Relaxed surfaces of LuB12 (Fm-3m)

Miller indices refer to the conventional cell with roughly a = 7.5 Å. A slab's termination, or an adsorbate's site, needn't be the most stable one. Unless it was free, the lattice is the bulk crystal's, which may come from another functional.

A (110) slab (96 B and 8 Lu atoms), relaxed in r2SCAN:
104
Lattice="5.2629 0 0 0 14.8858 0 0 0 25.7658" pbc="T T F"
B 0.125 3.758 7.653
B 0.125 11.128 7.653
Lu 5.242 7.443 7.781
B 2.789 7.443 8.386
B 0.798 2.541 8.526
B 0.798 12.345 8.526
B 4.306 2.879 8.602
B 4.325 4.679 8.627
B 0.822 4.96 8.563
B 0.822 9.925 8.563
B 4.325 10.207 8.627
B 4.306 12.007 8.602
B 2.871 0 8.802
B 1.718 1.314 9.197
B 3.492 1.498 9.236
B 1.741 6.202 9.239
B 1.741 8.684 9.239
B 3.492 13.387 9.236
B 1.718 13.572 9.197
B 3.489 6.066 9.276
B 3.489 8.82 9.276
B 0.157 3.76 9.589
B 0.157 11.126 9.589
B 4.334 0 9.844
B 0.796 0 9.932
B 0.818 7.443 10.133
B 4.361 7.443 10.093
Lu 2.612 3.802 10.371
Lu 2.612 11.084 10.371
B 1.649 1.106 11.095
B 3.499 1.252 11.054
B 1.723 6.232 11.113
B 3.526 6.195 11.108
B 1.723 8.653 11.113
B 3.526 8.691 11.108
B 3.499 13.634 11.054
B 1.649 13.78 11.095
B 0.079 3.724 11.239
B 0.079 11.162 11.239
B 2.698 0 11.968
B 0.878 2.351 12.002
B 4.353 2.432 11.967
B 4.372 5.027 12.001
B 0.903 5.061 12.033
B 2.639 7.443 12.039
B 0.903 9.824 12.033
B 4.372 9.859 12.001
B 0.878 12.535 12.002
B 4.353 12.454 11.967
Lu 0.008 7.443 12.763
B 1.756 3.711 12.863
B 3.507 3.732 12.902
B 1.756 11.175 12.863
B 3.507 11.153 12.902
Lu 5.255 0 13.003
B 2.624 0 13.726
B 4.36 2.382 13.733
B 4.36 12.504 13.733
B 0.891 2.416 13.765
B 0.91 5.011 13.799
B 4.385 5.092 13.764
B 2.565 7.443 13.798
B 4.385 9.794 13.764
B 0.91 9.875 13.799
B 0.891 12.47 13.765
B 5.184 3.719 14.527
B 5.184 11.167 14.527
B 1.737 1.248 14.658
B 3.54 1.211 14.653
B 1.764 6.191 14.712
B 3.614 6.337 14.671
B 3.614 8.549 14.671
B 1.764 8.695 14.712
B 1.737 13.638 14.658
B 3.54 13.675 14.653
Lu 2.651 3.641 15.395
Lu 2.651 11.245 15.395
B 4.445 0 15.633
B 0.902 0 15.673
B 4.467 7.443 15.834
B 0.929 7.443 15.922
B 5.106 3.683 16.177
B 5.106 11.203 16.177
B 3.522 1.241 16.527
B 1.774 1.377 16.49
B 1.771 5.944 16.529
B 1.771 8.941 16.529
B 1.774 13.509 16.49
B 3.522 13.645 16.527
B 3.545 6.129 16.569
B 3.545 8.757 16.569
B 2.392 7.443 16.963
B 0.938 2.764 17.139
B 0.938 12.122 17.139
B 4.44 2.482 17.203
B 0.957 4.564 17.164
B 4.465 4.902 17.24
B 4.465 9.983 17.24
B 0.957 10.322 17.164
B 4.44 12.403 17.203
B 2.473 0 17.38
Lu 0.021 0 17.985
B 5.138 3.685 18.113
B 5.138 11.201 18.113

A (110) slab (48 B and 4 Lu atoms), relaxed in r2SCAN with the first 18 atoms held:
52
Lattice="5.2629 0 0 0 7.4429 0 0 0 24.9149" pbc="T T F"
B 1.741 1.259 11.142
B 3.522 1.259 11.142
B 1.741 6.184 11.142
B 3.522 6.184 11.142
B 0 3.721 11.181
B 0.851 0 12.032
B 4.412 0 12.032
Lu 2.631 3.721 12.032
B 1.741 1.259 12.922
B 3.522 1.259 12.922
B 0 3.721 12.883
B 1.741 6.184 12.922
B 3.522 6.184 12.922
B 2.631 0 13.812
B 0.89 2.462 13.773
B 4.373 2.462 13.773
B 0.89 4.98 13.773
B 4.373 4.98 13.773
B 1.673 0.875 7.738
B 1.673 6.568 7.738
B 3.224 1.45 7.842
B 3.224 5.993 7.842
B 0.347 3.721 7.998
B 4.297 2.604 8.361
B 4.297 4.839 8.361
B 0.857 2.228 8.48
B 0.857 5.215 8.48
B 2.886 0 8.652
B 1.681 3.721 9.175
B 3.383 3.721 9.332
Lu 5.203 0 9.455
B 2.686 0 10.313
B 0.848 2.448 10.281
B 4.327 2.492 10.265
B 0.848 4.995 10.281
B 4.327 4.951 10.265
Lu 0.035 0 14.504
B 1.871 3.721 14.615
B 3.583 3.721 14.748
B 4.482 2.345 15.518
B 4.482 5.098 15.518
B 2.381 0 15.551
B 0.981 2.683 15.68
B 0.981 4.76 15.68
B 3.563 1.073 16.362
B 5.029 3.721 16.439
B 3.563 6.369 16.362
B 1.919 1.413 16.499
B 1.919 6.03 16.499
B 1.077 0 16.891
B 4.735 0 16.978
Lu 2.756 3.721 17.161

A (100) slab (72 B and 6 Lu atoms), relaxed in r2SCAN with the first 26 atoms held:
78
Lattice="7.4429 0 0 0 7.4429 0 0 0 25.1453" pbc="T T F"
B 1.259 0 11.341
B 6.184 0 11.341
B 0 1.259 11.341
B 3.721 2.462 11.341
B 2.462 3.721 11.341
B 4.98 3.721 11.341
B 3.721 4.98 11.341
B 0 6.184 11.341
B 2.462 0 12.545
B 4.98 0 12.545
B 3.721 1.259 12.545
B 0 2.462 12.545
B 1.259 3.721 12.545
B 6.184 3.721 12.545
B 0 4.98 12.545
B 3.721 6.184 12.545
Lu 0 0 13.804
B 2.462 1.259 13.804
B 4.98 1.259 13.804
B 1.259 2.462 13.804
B 6.184 2.462 13.804
Lu 3.721 3.721 13.804
B 1.259 4.98 13.804
B 6.184 4.98 13.804
B 2.462 6.184 13.804
B 4.98 6.184 13.804
B 2.884 0 7.795
B 4.559 0 7.795
B 3.721 1.395 7.815
B 0 2.327 7.832
B 0.835 3.721 7.806
B 6.607 3.721 7.806
B 0 5.116 7.832
B 3.721 6.048 7.815
B 0 0.944 8.661
B 3.721 2.778 8.655
B 3.721 4.665 8.655
B 0 6.499 8.661
B 1.456 0 8.816
B 5.987 0 8.816
B 2.267 3.721 8.821
B 5.176 3.721 8.821
B 1.249 1.255 10.055
B 6.194 1.255 10.055
B 2.481 2.461 10.056
B 4.962 2.461 10.056
B 2.481 4.982 10.056
B 4.962 4.982 10.056
B 1.249 6.188 10.055
B 6.194 6.188 10.055
Lu 3.721 0 10.291
Lu 0 3.721 10.301
B 3.721 1.204 15.043
B 3.721 6.239 15.043
B 2.413 0 15.058
B 5.03 0 15.058
B 0 2.439 15.082
B 1.235 3.721 15.069
B 6.208 3.721 15.069
B 0 5.004 15.082
B 3.721 2.423 16.167
B 2.463 3.721 16.219
B 4.98 3.721 16.219
B 3.721 5.02 16.167
B 1.34 0 16.46
B 6.103 0 16.46
B 0 1.373 16.485
B 0 6.07 16.485
Lu 3.721 0 17.316
B 1.522 1.501 17.3
B 5.92 1.501 17.3
Lu 0 3.721 17.345
B 1.522 5.942 17.3
B 5.92 5.942 17.3
B 2.746 2.625 17.566
B 4.697 2.625 17.566
B 2.746 4.818 17.566
B 4.697 4.818 17.566

A (111) slab (36 B and 3 Lu atoms), relaxed in r2SCAN with the first 13 atoms held:
39
Lattice="5.2629 0 0 -2.6315 4.5578 0 0 0 26.6777" pbc="T T F"
B -0.89 2.525 11.917
B 0.89 2.525 11.917
B 0 4.067 11.917
Lu 0 0 12.612
B 2.631 0.491 13.307
B 1.741 2.033 13.307
B 3.522 2.033 13.307
B -0.851 1.519 14.761
B 0.851 1.519 14.761
B -1.741 3.061 14.761
B 1.741 3.061 14.761
B -0.89 4.535 14.761
B 0.89 4.535 14.761
B 0 0.922 7.784
B -1.833 4.097 7.784
B 1.833 4.097 7.784
Lu 2.631 1.519 8.333
B 0 2.035 9.005
B -0.869 3.54 9.005
B 0.869 3.54 9.005
B 1.748 0.022 10.456
B 3.515 0.022 10.456
B 0.893 1.503 10.456
B 4.37 1.503 10.456
B 1.776 3.033 10.456
B 3.486 3.033 10.456
B 1.744 1.007 16.213
B 3.518 1.007 16.213
B 2.631 2.543 16.213
Lu 0 3.039 16.871
B 0.879 0.508 17.6
B 4.384 0.508 17.6
B 2.631 3.543 17.6
B -0.856 1.556 19.077
B 0.856 1.556 19.077
B -1.712 3.038 19.077
B 1.712 3.038 19.077
B -0.856 4.521 19.077
B 0.856 4.521 19.077

A (311) slab (60 B and 5 Lu atoms), relaxed in r2SCAN with the first 21 atoms held:
65
Lattice="5.2629 0 0 -2.6315 8.7276 0 0 0 25.7349" pbc="T T F"
B -0.851 7.141 11.383
B 0.851 7.141 11.383
B 0 0.024 12.142
B 0.89 2.905 12.108
B 4.373 2.905 12.108
B -1.741 5.799 12.142
B 1.741 5.799 12.142
Lu 2.631 0.793 12.505
B 0 1.563 12.867
B -0.89 4.516 12.867
B 0.89 4.516 12.867
B -1.741 7.409 12.901
B 1.741 7.409 12.901
B 1.781 3.174 13.627
B 3.482 3.174 13.627
B 0.89 1.832 14.386
B 4.373 1.832 14.386
B 0 4.784 14.386
B -0.89 7.666 14.352
B 0.89 7.666 14.352
Lu 2.631 5.554 14.749
B 3.59 1.963 7.648
B -0.948 4.829 7.689
B 2.055 2.45 7.754
B 0.597 5.268 7.859
B -0.1 7.926 7.954
Lu 5.158 0.022 8.147
B 3.279 3.627 8.112
B 2.461 0.824 8.327
B 1.515 3.883 8.438
B -0.7 6.42 8.429
B 1.018 6.781 8.368
B 0.831 2.338 9.104
B 4.409 2.397 9.122
B 1.653 1.006 9.904
B 3.442 1.064 9.89
B 2.577 4.022 9.893
B -1.664 6.747 9.878
B 1.854 6.975 9.859
Lu -0.01 4.752 10.362
B 3.517 2.711 10.615
B 2.593 5.533 10.635
B -1.815 8.41 10.578
B 1.737 2.621 10.659
B 1.688 8.529 10.658
B 3.513 0.525 15.046
B 0.907 3.491 15.112
B -0.89 3.413 15.166
B -0.01 6.347 15.167
B 1.744 0.519 15.281
B -1.869 7.922 15.821
B 1.735 7.95 15.829
B 1.774 3.878 16.52
B 3.247 0.063 16.707
B 3.445 3.576 16.687
B -0.995 6.605 16.675
B 0.692 6.85 16.82
Lu -0.086 1.675 16.951
B -0.944 8.252 17.235
B 3.334 5.356 17.364
B 1.662 5.511 17.5
B 2.253 1.026 17.653
B 2.151 2.69 17.69
B -0.705 4.163 17.793
B 0.92 3.914 18.013

A (210) slab (84 B and 7 Lu atoms), relaxed in r2SCAN with the first 34 atoms held:
91
Lattice="7.4429 0 0 -3.7214 8.3214 0 0 0 26.89" pbc="T T F"
Lu 0 0 11.487
B 0 2.766 11.462
B 3.721 5.556 11.512
B 2.462 1.126 12.05
B 4.98 1.126 12.05
B -1.259 3.892 12.025
B 1.259 3.892 12.025
B 0 6.632 12.05
B 1.259 2.202 12.588
B 6.184 2.202 12.588
B 0 5.018 12.588
B -1.259 7.758 12.613
B 1.259 7.758 12.613
B 3.721 6.094 13.126
B 3.721 0.563 13.176
Lu 3.721 3.329 13.151
B 0 1.639 13.714
B -1.259 4.455 13.714
B 1.259 4.455 13.714
B -2.462 7.22 13.689
B 2.462 7.22 13.689
B 0 0.025 14.252
B 1.259 2.766 14.277
B 6.184 2.766 14.277
B -2.462 5.531 14.252
B 2.462 5.531 14.252
B 3.721 1.101 14.79
B 0 3.892 14.84
Lu 0 6.657 14.815
B 2.462 2.227 15.354
B 4.98 2.227 15.354
B 3.721 4.968 15.378
B -2.462 7.783 15.378
B 2.462 7.783 15.378
B -0.763 6.521 8.225
B 0.76 6.524 8.228
Lu 3.722 1.56 8.37
B 3.721 5.138 8.364
B -2.241 5.846 8.697
B 2.239 5.847 8.7
B 0 0.135 8.81
B 1.455 2.73 8.939
B 5.987 2.731 8.939
B 1.337 1.109 9.135
B 6.107 1.109 9.136
B 2.53 4.005 9.141
B 4.912 4.005 9.142
B 3.72 6.763 9.127
B 0 2.32 9.778
B 0.001 7.577 9.772
Lu 0 4.894 9.997
B 2.541 0.541 10.289
B 4.902 0.542 10.29
B 3.721 3.353 10.347
B -2.503 6.181 10.446
B 2.503 6.182 10.448
B 3.722 1.716 10.932
B 2.451 4.459 10.942
B 4.992 4.458 10.943
B -1.289 7.227 10.968
B 1.29 7.228 10.969
B 2.454 0.535 15.893
B 4.989 0.534 15.893
B -2.437 6.089 15.891
B 2.438 6.089 15.891
B 3.721 3.362 15.987
B 0 4.373 16.402
Lu 0.001 1.692 16.479
B 3.721 7.137 16.488
B -1.222 5.57 16.922
B 1.222 5.571 16.922
B 3.721 0.103 17.141
B 2.419 2.851 17.164
B 5.024 2.851 17.164
B 0 6.768 17.512
B 2.299 1.056 17.593
B 5.144 1.056 17.592
B -1.2 4.041 17.699
B 1.2 4.041 17.697
B 3.722 1.864 17.856
Lu 3.722 5.046 17.954
B 3.721 7.385 18.202
B -0.991 5.906 18.665
B 0.99 5.906 18.666
B 1.235 0.393 18.77
B 6.208 0.393 18.77
B -2.209 7.065 18.9
B 2.209 7.064 18.899
B 0 3.014 19.081
B 0 1.399 19.246
B 0 4.545 19.194

A (331) slab (72 B and 6 Lu atoms), relaxed in r2SCAN:
78
Lattice="5.2629 0 0 2.6315 11.4703 0 0 0 25.5361" pbc="T T F"
B 2.457 0.568 7.707
B 4.885 4.358 7.912
B 1.901 2.033 8.212
B 6.229 5.224 8.184
B 3.607 1.578 8.431
B 4.778 5.898 8.393
B 1.008 3.438 8.535
Lu 5.242 8.471 8.669
B 4.387 3.052 8.767
B 4.415 11.058 8.869
B 6.171 11.359 8.864
B 3.685 4.702 9.164
B 2.03 4.704 9.284
B 2.506 8.658 9.265
B 2.426 1.011 9.56
B 6.151 6.137 9.778
B 3.496 10.025 9.822
B 7.004 10.157 9.817
B 4.362 6.304 9.962
Lu 5.273 1.12 10.356
B 4.509 3.646 10.44
B 6.981 7.561 10.382
B 1.009 3.871 10.467
B 3.471 7.661 10.458
B 5.182 5.18 11.022
B 6.12 9.03 10.968
B 4.414 9.05 11.017
B 2.54 1.414 11.153
B 3.575 2.797 11.592
B 1.789 2.918 11.63
B 6.992 10.468 11.623
B 3.525 10.448 11.66
Lu 2.661 5.456 11.991
B 3.519 0.35 12.198
B 6.989 8.029 12.202
B 3.525 8.056 12.233
B 1.731 0.326 12.266
B 0.87 1.825 12.74
B 5.278 5.617 12.704
B 4.393 1.797 12.796
B 2.616 9.475 12.832
B 1.744 3.272 13.338
B 3.531 3.297 13.27
B 4.369 7.036 13.303
B 6.168 7.063 13.334
Lu 5.233 9.636 13.545
B 3.474 0.704 13.906
B 1.688 0.825 13.945
B 4.37 4.644 13.876
B 6.165 4.625 13.913
B 2.723 2.208 14.383
B 3.481 6.042 14.519
B 2.712 9.912 14.514
B 1.774 6.062 14.568
B 4.423 7.432 15.078
B 6.885 11.222 15.069
B 3.385 11.446 15.096
Lu 5.252 2.502 15.18
B 6.176 7.532 15.154
B 3.532 8.788 15.574
B 6.153 4.936 15.72
B 4.398 5.067 15.714
B 7.007 8.956 15.758
B 2.837 2.611 15.976
B 5.388 6.435 16.272
B 5.864 10.389 16.252
B 4.21 10.391 16.372
B 1.723 3.734 16.672
B 3.479 4.035 16.667
B 0.876 0.57 16.769
Lu 2.652 6.622 16.867
B 4.255 0.184 17.001
B 1.656 2.044 17.105
B 3.116 9.194 17.143
B 3.362 1.589 17.324
B 6.928 9.868 17.352
B 3.009 10.734 17.624
B 2.805 3.054 17.829

A (211) slab (84 B and 7 Lu atoms), relaxed in r2SCAN with the first 36 atoms held:
91
Lattice="5.2629 0 0 0 12.8915 0 0 0 25.8749" pbc="T T F"
B 0.89 10.743 11.15
B 4.373 10.743 11.15
B 0.851 2.149 11.173
B 4.412 2.149 11.173
B 0.89 6.446 11.195
B 4.373 6.446 11.195
Lu 2.631 8.594 11.173
B 1.741 0.695 11.687
B 3.522 0.695 11.687
B 0 9.289 11.664
B 2.631 3.602 12.201
B 0.89 12.197 12.178
B 4.373 12.197 12.178
B 1.741 2.149 12.715
B 3.522 2.149 12.715
Lu 0 4.297 12.692
B 1.741 6.446 12.669
B 3.522 6.446 12.669
B 1.781 10.743 12.692
B 3.482 10.743 12.692
B 2.631 4.992 13.183
B 0.89 9.289 13.206
B 4.373 9.289 13.206
B 1.741 7.9 13.697
B 3.522 7.9 13.697
B 0 12.197 13.72
Lu 2.631 0 14.211
B 0.89 2.149 14.188
B 4.373 2.149 14.188
B 0.851 6.446 14.211
B 4.412 6.446 14.211
B 0.89 10.743 14.234
B 4.373 10.743 14.234
B 0 0.695 14.702
B 1.741 4.992 14.725
B 3.522 4.992 14.725
B 2.594 10.625 7.713
B 0.151 3.565 7.804
B 4.172 6.284 8.104
Lu 2.714 4.186 8.232
B 0.943 10.861 8.197
B 4.317 10.906 8.228
B 0.836 2.225 8.313
B 4.501 2.338 8.294
B 0.457 6.759 8.294
B 0.12 5.077 8.534
B 3.601 9.366 8.453
B 1.843 9.391 8.674
B 4.45 7.878 8.791
B 0.955 8.051 9.15
B 2.799 12.05 9.093
B 3.523 2.117 9.622
B 1.727 6.444 9.585
Lu 0.033 0.055 9.713
B 1.777 2.043 9.653
B 3.43 6.496 9.656
B 3.514 10.649 9.749
B 1.739 10.842 9.736
B 2.708 0.624 10.081
B 0.916 4.988 10.146
B 4.379 5.022 10.095
B 1.763 3.581 10.643
B 3.526 3.607 10.619
B 5.233 7.923 10.643
B 0.874 3.594 15.241
B 4.351 3.613 15.183
B 2.61 7.91 15.221
B 3.513 10.717 15.625
B 1.808 2.148 15.736
B 3.472 6.435 15.745
Lu 5.197 8.635 15.725
B 3.505 2.213 15.794
B 1.721 6.498 15.77
B 1.739 10.784 15.767
B 4.214 0.583 16.142
B 2.665 9.296 16.159
B 0.717 0.746 16.54
B 3.24 12.13 16.609
B 5.093 3.526 16.792
B 1.609 12.212 16.945
B 4.732 1.834 17.061
Lu 2.496 4.379 17.121
B 0.713 6.253 17.06
B 1.004 2.313 17.254
B 4.281 6.441 17.344
B 4.209 10.753 17.285
B 0.601 10.835 17.353
B 5.043 5.009 17.541
B 1.85 9.899 17.601
B 3.824 7.851 17.936
B 3.389 9.356 17.851

A (311) slab (120 B and 10 Lu atoms), relaxed in r2SCAN:
130
Lattice="9.1156 0 0 3.0385 10.0777 0 0 0 26.4606" pbc="T T F"
B 2.202 0.915 7.818
B 2.195 2.571 7.909
B 1.416 4.021 8.105
B 1.936 5.617 8.3
B 7.514 2.808 8.433
B 9.216 8.511 8.414
B 6.016 9.516 8.38
B 0.576 0.693 8.539
B 3.072 9.173 8.489
B 8.214 7.202 8.638
B 4.49 4.056 8.685
B 7.483 4.461 8.666
Lu 5.753 6.512 8.713
B 9.014 3.591 8.825
B 10.066 7.01 8.766
Lu 4.35 1.453 8.988
B 6.058 3.521 9.026
B 3.479 5.324 9.02
B 7.597 8.878 8.98
B 2.986 3.519 9.139
B 10.709 8.671 9.079
B 4.58 8.767 9.14
B 8.625 1.871 9.279
B 2.054 0.347 9.455
B 6.879 1.584 9.579
B 9.394 9.91 9.553
B 8.911 6.436 10.039
B 8.434 4.765 10.066
B 6.655 4.52 10.418
B 7.563 7.668 10.351
B 4.037 6.062 10.526
B 10.551 7.57 10.523
B 9.179 2.999 10.586
B 4.515 7.817 10.589
B 8.053 9.447 10.623
B 3.059 2.77 10.699
B 6.101 2.769 10.685
B 2.451 1.103 10.866
B 7.718 2.136 11.143
Lu 1.632 5.01 11.142
Lu 3.142 10.022 11.052
B 5.619 5.639 11.224
B 6.106 7.31 11.212
B 9.692 9.037 11.195
B 2.979 7.22 11.3
B 4.086 0.607 11.419
B 4.608 2.307 11.426
B 1.503 2.468 11.435
B 7.976 3.89 11.447
B 9.048 7.423 11.407
B 4.112 5.162 12.088
B 5.182 8.537 12.113
B 3.59 3.534 12.217
B 2.631 0.105 12.289
B 7.652 1.324 12.664
B 10.16 9.742 12.68
B 1.491 1.375 12.845
B 6.12 6.388 12.804
B 9.079 6.443 12.837
B 3.56 8.091 12.767
B 8.551 4.732 12.853
B 3.03 6.386 12.879
B 4.554 1.375 12.952
B 2.002 3.112 12.986
Lu 7.613 8.715 13.199
Lu 6.06 3.653 13.262
B 6.081 0.915 13.508
B 11.671 9.256 13.475
B 9.144 0.916 13.615
B 4.595 5.925 13.623
B 10.643 5.982 13.582
B 5.123 7.636 13.608
B 10.114 4.277 13.694
B 7.553 5.98 13.657
B 2.983 0.966 13.796
B 3.514 2.626 13.781
B 8.004 2.185 14.171
B 10.084 8.834 14.244
B 8.491 3.831 14.347
B 9.562 7.206 14.373
B 6.549 1.683 15.042
B 5.698 8.478 15.014
B 3.055 9.9 15.025
B 9.065 10.061 15.034
B 4.626 4.945 15.054
B 1.579 5.148 15.16
B 7.568 5.058 15.249
B 8.054 6.729 15.237
B 2.916 0.154 15.317
B 3.981 3.331 15.266
Lu 2.926 7.358 15.318
Lu 1.416 2.347 15.409
B 8.184 1.188 15.595
B 5.62 2.922 15.838
B 7.572 9.599 15.775
B 10.614 9.598 15.761
B 9.159 4.552 15.872
B 3.122 4.799 15.938
B 9.637 6.306 15.935
B 4.495 9.369 15.875
B 7.018 7.848 16.043
B 6.111 4.7 16.11
B 4.762 5.933 16.421
B 5.239 7.603 16.394
B 3.756 0.707 16.881
B 4.279 2.458 16.908
B 8.581 1.943 17.005
B 2.01 0.419 17.182
B 9.094 3.601 17.321
B 10.687 8.849 17.322
B 2.964 3.697 17.381
B 10.194 7.045 17.44
B 7.616 8.847 17.435
Lu 6.285 0.837 17.473
B 6.077 3.49 17.48
B 4.66 8.777 17.636
B 3.607 5.358 17.695
Lu 7.921 5.856 17.747
B 5.459 5.166 17.823
B 6.19 7.907 17.795
B 9.183 8.312 17.775
B 0.943 1.597 17.922
B 1.486 3.195 17.971
B 4.458 3.858 18.047
B 6.16 9.56 18.028
B 7.658 2.852 18.081
B 2.621 6.751 18.16
B 3.142 8.347 18.355
B 8.433 1.375 18.643
B 11.479 9.797 18.551
